Relaxed structures from a DFT study of gaseous Mo(NtBu)2(NH2)2; name: diamidobis(tert-butylimido)molybdenum

They can include metastable forms and fragments. An ion may have rearranged or come apart. Learned potentials proposed many of the starting structures.

The neutral form of Mo(NtBu)2(NH2)2 (8 C, 22 H, 1 Mo and 4 N atoms, singlet), relaxed in ωB97X-D3(BJ):
35
pbc="F F F"
Mo 0.398 -0.556 -1.555
C 1.139 -1.761 2.004
C 1.924 -0.74 1.168
C 3.415 -1.11 1.139
C 1.74 0.675 1.731
N 1.427 -0.78 -0.189
H 1.255 -2.771 1.582
H 0.067 -1.512 2.003
H 1.499 -1.772 3.045
H 3.975 -0.392 0.52
H 3.838 -1.1 2.156
H 3.552 -2.115 0.711
H 0.674 0.943 1.754
H 2.265 1.409 1.1
H 2.14 0.743 2.756
C -1.619 2.423 -0.222
C -2.1 0.988 -0.477
C -2.368 0.265 0.85
C -3.368 0.995 -1.342
N -1.067 0.282 -1.202
H -0.695 2.417 0.376
H -1.407 2.931 -1.176
H -2.386 3.001 0.319
H -2.658 -0.78 0.664
H -1.463 0.265 1.475
H -3.178 0.762 1.408
H -3.172 1.49 -2.306
H -4.185 1.531 -0.832
H -3.7 -0.035 -1.545
N -0.101 -2.338 -2.208
H -1.016 -2.563 -2.566
H 0.426 -3.173 -2.003
N 1.392 0.526 -2.855
H 2.395 0.63 -2.841
H 0.962 1.222 -3.444

The cation of Mo(NtBu)2(NH2)2 (8 C, 22 H, 1 Mo and 4 N atoms, charge +1, doublet), relaxed in ωB97X-D3(BJ):
35
pbc="F F F"
Mo -0.168 0.232 1.528
C -2.527 -0.21 -1.332
C -2.01 1.154 -0.854
C -1.354 1.945 -1.993
C -3.132 1.97 -0.183
N -1.009 0.924 0.158
H -2.974 -0.772 -0.498
H -3.295 -0.063 -2.106
H -1.71 -0.806 -1.764
H -0.526 1.372 -2.438
H -2.099 2.144 -2.778
H -0.964 2.907 -1.63
H -3.914 2.177 -0.929
H -2.749 2.929 0.195
H -3.585 1.408 0.647
C 1.989 -0.812 -1.446
C 2.124 -1.308 0.009
C 2.134 -2.841 0.074
C 3.362 -0.699 0.684
N 0.947 -0.829 0.686
H 1.077 -1.212 -1.912
H 2.858 -1.163 -2.021
H 1.962 0.287 -1.482
H 1.229 -3.258 -0.391
H 3.012 -3.226 -0.465
H 2.191 -3.187 1.117
H 3.325 0.4 0.649
H 4.269 -1.036 0.16
H 3.432 -1.022 1.734
N -1.218 -0.887 2.682
H -1.936 -0.522 3.299
H -1.252 -1.897 2.645
N 0.627 1.694 2.483
H 0.699 2.645 2.148
H 1.182 1.562 3.322

The anion of Mo(NtBu)2(NH2)2 (8 C, 22 H, 1 Mo and 4 N atoms, charge -1, doublet), relaxed in ωB97X-D3(BJ):
35
pbc="F F F"
Mo 0.52 -0.64 1.134
C 2.503 1.812 -0.929
C 1.137 2.082 -0.276
C 0.188 2.731 -1.3
C 1.316 3.02 0.93
N 0.582 0.834 0.169
H 2.376 1.145 -1.797
H 3.16 1.301 -0.207
H 2.988 2.746 -1.267
H 0.586 3.69 -1.678
H -0.795 2.915 -0.837
H 0.037 2.05 -2.153
H 1.727 4.001 0.628
H 0.346 3.179 1.427
H 1.995 2.556 1.663
C -2.681 -0.722 -0.411
C -1.734 -1.936 -0.414
C -2.547 -3.22 -0.163
C -1.042 -2.029 -1.786
N -0.741 -1.8 0.629
H -3.175 -0.637 0.571
H -2.096 0.196 -0.577
H -3.458 -0.807 -1.193
H -3.033 -3.167 0.825
H -3.325 -3.373 -0.934
H -1.874 -4.093 -0.16
H -0.334 -2.874 -1.79
H -1.772 -2.174 -2.605
H -0.471 -1.106 -1.97
N 0.557 -0.374 3.161
H -0.168 0.142 3.642
H 1.453 -0.134 3.57
N 2.399 -1.425 1.347
H 2.547 -1.982 2.182
H 2.833 -1.907 0.57
